Relaxed structures from a DFT study of these cases:
- (dimethylamino)trimethylsilane adsorbed on Si(100)-(2×1), with one OH and one H on each dimer, and every OH on the same side of the row
- the reaction O-H* + SiMe3(NMe2) → O-SiMe3* + HNMe2 (SiMe3(NMe2) = (dimethylamino)trimethylsilane) on Si(100)-(2×1), with one OH and one H on each dimer, and every OH on the same side of the row
- the reaction Si-H* + SiMe3(NMe2) → Si-SiMe3* + HNMe2 (SiMe3(NMe2) = (dimethylamino)trimethylsilane) on Si(100)-(2×1), with one OH and one H on each dimer, and every OH on the same side of the row

They can include metastable forms and reference structures, such as a clean host or a free molecule. Learned potentials proposed many of the starting structures, and made any amorphous part.

A slab (C3H32O4Si57), relaxed in r2SCAN+rVV10 with the first 32 atoms held:
96
Lattice="10.8715 0 0 0 10.8715 0 0 0 32.5" pbc="T T F"
H 0.806 0.806 6.005
H 6.239 0.804 6
H 1.912 1.912 6.005
H 7.35 1.914 6
H 3.524 3.524 6.005
H 8.957 3.522 6
H 4.63 4.63 6.005
H 10.068 4.632 6
H 0.804 6.239 6
H 6.242 6.242 6.005
H 7.348 7.348 6.005
H 1.914 7.35 6
H 3.522 8.957 6
H 8.959 8.959 6.005
H 4.632 10.068 6
H 10.066 10.066 6.005
Si 0 0 6.928
Si 5.436 0 6.928
Si 2.718 2.718 6.928
Si 8.154 2.718 6.928
Si 0 5.436 6.928
Si 5.436 5.436 6.928
Si 2.718 8.154 6.928
Si 8.154 8.154 6.928
Si 4.077 1.359 8.287
Si 9.513 1.359 8.287
Si 1.359 4.077 8.287
Si 6.795 4.077 8.287
Si 4.077 6.795 8.287
Si 9.513 6.795 8.287
Si 1.359 9.513 8.287
Si 6.795 9.513 8.287
Si 8.133 0.019 9.644
Si 5.453 2.691 9.641
Si 10.854 2.738 9.648
Si 8.185 5.417 9.64
Si 2.69 5.461 9.643
Si 0.016 8.129 9.644
Si 5.408 8.179 9.641
Si 2.741 10.858 9.645
Si 1.365 1.363 10.937
Si 4.061 4.066 10.913
Si 6.803 6.805 10.906
Si 9.507 9.506 10.929
Si 6.791 1.352 11.074
Si 9.529 4.087 11.08
Si 1.35 6.795 11.084
Si 4.071 9.517 11.08
Si 5.464 5.407 12.187
Si 0.034 10.831 12.24
Si 2.711 2.731 12.275
Si 8.14 8.156 12.258
Si 8.171 2.709 12.447
Si 0.007 5.442 12.507
Si 2.705 8.159 12.474
Si 5.436 10.865 12.482
Si 4.169 6.707 13.631
Si 9.609 1.277 13.664
Si 4.003 1.416 13.727
Si 6.736 4.124 13.687
Si 9.435 6.881 13.736
Si 1.443 4.035 13.801
Si 6.86 9.453 13.765
Si 1.277 9.552 13.784
Si 0.481 2.204 14.949
Si 4.965 3.195 14.916
Si 3.317 4.953 14.941
Si 7.629 5.922 14.903
Si 5.907 7.617 14.913
Si 8.676 10.406 14.94
Si 2.213 0.502 14.957
Si 10.346 8.637 15.027
H 5.347 2.852 16.32
H 7.927 5.526 16.313
O 8.221 0.093 16.445
H 2.596 0.171 16.363
O 5.27 7.877 16.442
O 10.733 2.522 16.468
O 3.073 5.475 16.504
H 10.128 5.493 16.725
H 8.734 0.848 16.755
H 3.656 6.199 16.768
H 0.24 3.264 16.951
H 0.998 5.786 16.965
H 5.824 8.356 17.066
C 10.869 6.032 17.319
Si 10.55 7.88 17.267
H 8.114 7.593 17.617
H 2.01 8.639 17.685
C 8.896 8.18 18.108
H 8.602 9.229 18.093
C 1.042 8.798 18.165
H 0.855 9.874 18.189
H 10.778 5.693 18.357
H 8.952 7.84 19.146
H 1.115 8.445 19.198

A slab (C3H32O4Si57), relaxed in r2SCAN+rVV10 with the first 32 atoms held:
96
Lattice="10.8715 0 0 0 10.8715 0 0 0 32.5" pbc="T T F"
H 0.806 0.806 6.005
H 6.239 0.804 6
H 1.912 1.912 6.005
H 7.35 1.914 6
H 3.524 3.524 6.005
H 8.957 3.522 6
H 4.63 4.63 6.005
H 10.068 4.632 6
H 0.804 6.239 6
H 6.242 6.242 6.005
H 7.348 7.348 6.005
H 1.914 7.35 6
H 3.522 8.957 6
H 8.959 8.959 6.005
H 4.632 10.068 6
H 10.066 10.066 6.005
Si 0 0 6.928
Si 5.436 0 6.928
Si 2.718 2.718 6.928
Si 8.154 2.718 6.928
Si 0 5.436 6.928
Si 5.436 5.436 6.928
Si 2.718 8.154 6.928
Si 8.154 8.154 6.928
Si 4.077 1.359 8.287
Si 9.513 1.359 8.287
Si 1.359 4.077 8.287
Si 6.795 4.077 8.287
Si 4.077 6.795 8.287
Si 9.513 6.795 8.287
Si 1.359 9.513 8.287
Si 6.795 9.513 8.287
Si 8.133 0.019 9.644
Si 5.453 2.691 9.641
Si 10.854 2.738 9.647
Si 8.186 5.417 9.641
Si 2.69 5.462 9.644
Si 0.016 8.129 9.645
Si 5.408 8.18 9.641
Si 2.742 10.858 9.646
Si 1.366 1.364 10.937
Si 4.061 4.067 10.914
Si 6.803 6.805 10.906
Si 9.507 9.506 10.929
Si 6.791 1.353 11.074
Si 9.53 4.087 11.081
Si 1.351 6.794 11.085
Si 4.071 9.516 11.081
Si 5.464 5.409 12.189
Si 0.035 10.832 12.238
Si 2.711 2.732 12.275
Si 8.141 8.156 12.258
Si 8.171 2.71 12.446
Si 0.008 5.441 12.509
Si 2.705 8.159 12.475
Si 5.436 10.864 12.481
Si 4.168 6.707 13.634
Si 9.608 1.277 13.663
Si 4.005 1.416 13.725
Si 6.738 4.126 13.686
Si 9.437 6.882 13.736
Si 1.442 4.033 13.804
Si 6.859 9.453 13.764
Si 1.277 9.553 13.782
Si 0.478 2.199 14.949
Si 4.969 3.194 14.914
Si 3.319 4.949 14.942
Si 7.63 5.925 14.905
Si 5.907 7.618 14.915
Si 8.675 10.406 14.939
Si 2.214 0.503 14.954
Si 10.346 8.638 15.026
H 5.351 2.851 16.317
H 7.927 5.529 16.315
O 8.221 0.092 16.444
H 2.6 0.17 16.358
O 5.273 7.879 16.445
O 10.725 2.507 16.469
O 3.075 5.465 16.507
H 10.125 5.499 16.733
H 8.734 0.847 16.756
H 3.658 6.187 16.775
H 1.001 5.783 16.939
H 0.249 3.231 16.965
H 5.816 8.385 17.058
C 0.008 6.034 17.312
Si 10.574 7.885 17.264
H 2.048 8.625 17.625
H 8.144 7.616 17.665
C 8.94 8.199 18.137
C 1.093 8.794 18.129
H 8.653 9.251 18.122
H 0.915 9.872 18.148
H 10.809 5.696 18.352
H 9.015 7.866 19.176
H 1.19 8.449 19.162

A slab (C5H39NO4Si57), relaxed in r2SCAN+rVV10 with the first 32 atoms held:
106
Lattice="10.8715 0 0 0 10.8715 0 0 0 32.5" pbc="T T F"
H 0.806 0.806 6.005
H 6.239 0.804 6
H 1.912 1.912 6.005
H 7.35 1.914 6
H 3.524 3.524 6.005
H 8.957 3.522 6
H 4.63 4.63 6.005
H 10.068 4.632 6
H 0.804 6.239 6
H 6.242 6.242 6.005
H 7.348 7.348 6.005
H 1.914 7.35 6
H 3.522 8.957 6
H 8.959 8.959 6.005
H 4.632 10.068 6
H 10.066 10.066 6.005
Si 0 0 6.928
Si 5.436 0 6.928
Si 2.718 2.718 6.928
Si 8.154 2.718 6.928
Si 0 5.436 6.928
Si 5.436 5.436 6.928
Si 2.718 8.154 6.928
Si 8.154 8.154 6.928
Si 4.077 1.359 8.287
Si 9.513 1.359 8.287
Si 1.359 4.077 8.287
Si 6.795 4.077 8.287
Si 4.077 6.795 8.287
Si 9.513 6.795 8.287
Si 1.359 9.513 8.287
Si 6.795 9.513 8.287
Si 8.128 0.021 9.643
Si 5.445 2.693 9.644
Si 10.851 2.743 9.645
Si 8.184 5.421 9.642
Si 2.693 5.456 9.646
Si 0.017 8.12 9.64
Si 5.415 8.179 9.644
Si 2.746 10.86 9.643
Si 1.374 1.376 10.924
Si 4.057 4.063 10.931
Si 6.809 6.806 10.92
Si 9.502 9.495 10.913
Si 6.783 1.356 11.075
Si 9.522 4.088 11.081
Si 1.349 6.784 11.083
Si 4.083 9.523 11.077
Si 5.471 5.402 12.2
Si 0.035 10.832 12.186
Si 2.694 2.736 12.301
Si 8.148 8.162 12.277
Si 8.154 2.717 12.445
Si 2.718 8.154 12.449
Si 5.435 0.003 12.498
Si 0.009 5.427 12.515
Si 9.601 1.258 13.602
Si 4.163 6.703 13.626
Si 6.736 4.131 13.722
Si 9.445 6.866 13.748
Si 1.299 9.571 13.717
Si 4.002 1.43 13.75
Si 1.404 4.011 13.846
Si 6.858 9.461 13.788
Si 2.201 0.496 14.943
Si 4.938 3.228 14.947
Si 7.641 5.934 14.938
Si 5.897 7.615 14.916
Si 10.372 8.671 14.94
Si 8.695 10.418 14.937
Si 0.419 2.143 14.965
Si 3.266 4.983 14.952
H 2.559 0.102 16.343
H 7.97 5.565 16.35
H 10.755 8.329 16.344
O 10.551 2.284 16.428
H 5.319 2.878 16.351
O 5.236 7.879 16.437
O 8.371 0.121 16.464
O 2.99 5.584 16.484
H 8.964 0.856 16.692
H 3.564 6.33 16.705
H 10.542 5.134 16.93
H 5.747 8.425 17.041
H 0.171 2.54 17.292
C 10.794 5.528 17.919
H 0.936 5.925 17.866
H 2.64 2.302 18.056
H 2.339 4.042 18.105
H 10.116 6.362 18.119
H 8.566 3.115 18.296
C 2.166 3.104 18.632
N 0.731 2.839 18.761
H 1.011 0.764 18.904
C 8.818 3.609 19.238
Si 10.581 4.216 19.218
H 8.143 4.462 19.348
C 0.496 1.566 19.441
H 10.303 1.332 19.453
H 2.663 3.15 19.61
H 8.607 2.92 20.058
H 0.867 1.572 20.475
C 0.207 4.857 20.903
H 1.235 5.226 20.902
H 10.434 5.685 21.207
H 0.129 4.083 21.67

A slab (H24O4Si56), relaxed in r2SCAN+rVV10 with the first 32 atoms held:
84
Lattice="10.8715 0 0 0 10.8715 0 0 0 32.5" pbc="T T F"
H 0.806 0.806 6.005
H 6.239 0.804 6
H 1.912 1.912 6.005
H 7.35 1.914 6
H 3.524 3.524 6.005
H 8.957 3.522 6
H 4.63 4.63 6.005
H 10.068 4.632 6
H 0.804 6.239 6
H 6.242 6.242 6.005
H 7.348 7.348 6.005
H 1.914 7.35 6
H 3.522 8.957 6
H 8.959 8.959 6.005
H 4.632 10.068 6
H 10.066 10.066 6.005
Si 0 0 6.928
Si 5.436 0 6.928
Si 2.718 2.718 6.928
Si 8.154 2.718 6.928
Si 0 5.436 6.928
Si 5.436 5.436 6.928
Si 2.718 8.154 6.928
Si 8.154 8.154 6.928
Si 4.077 1.359 8.287
Si 9.513 1.359 8.287
Si 1.359 4.077 8.287
Si 6.795 4.077 8.287
Si 4.077 6.795 8.287
Si 9.513 6.795 8.287
Si 1.359 9.513 8.287
Si 6.795 9.513 8.287
Si 8.131 0.022 9.643
Si 5.456 2.695 9.643
Si 10.849 2.741 9.644
Si 8.176 5.415 9.643
Si 2.695 5.458 9.643
Si 0.021 8.131 9.643
Si 5.413 8.177 9.644
Si 2.74 10.851 9.643
Si 1.359 1.36 10.922
Si 4.073 4.074 10.922
Si 6.795 6.796 10.922
Si 9.509 9.51 10.922
Si 6.794 1.359 11.079
Si 9.514 4.08 11.079
Si 1.358 6.794 11.079
Si 4.078 9.515 11.079
Si 2.724 2.709 12.247
Si 5.447 5.422 12.235
Si 8.16 8.145 12.248
Si 0.012 10.857 12.235
Si 8.157 2.716 12.473
Si 0.005 5.433 12.481
Si 2.722 8.151 12.472
Si 5.441 10.869 12.481
Si 9.585 1.277 13.706
Si 4.015 1.426 13.733
Si 1.429 3.999 13.733
Si 6.732 4.14 13.728
Si 4.149 6.713 13.706
Si 9.451 6.861 13.734
Si 6.864 9.435 13.733
Si 1.296 9.575 13.728
Si 2.22 0.499 14.938
Si 0.491 2.197 14.941
Si 4.936 3.224 14.943
Si 3.219 4.934 14.946
Si 7.655 5.935 14.938
Si 5.927 7.633 14.942
Si 10.372 8.66 14.943
Si 8.655 10.37 14.946
H 2.578 0.132 16.342
H 5.302 2.864 16.346
H 8.014 5.567 16.342
H 10.738 8.301 16.347
O 10.811 2.548 16.475
O 2.715 5.348 16.478
O 5.374 7.987 16.475
O 8.15 10.785 16.477
H 8.688 0.574 16.926
H 3.25 6.011 16.926
H 0.504 3.119 17.006
H 5.933 8.566 17.003
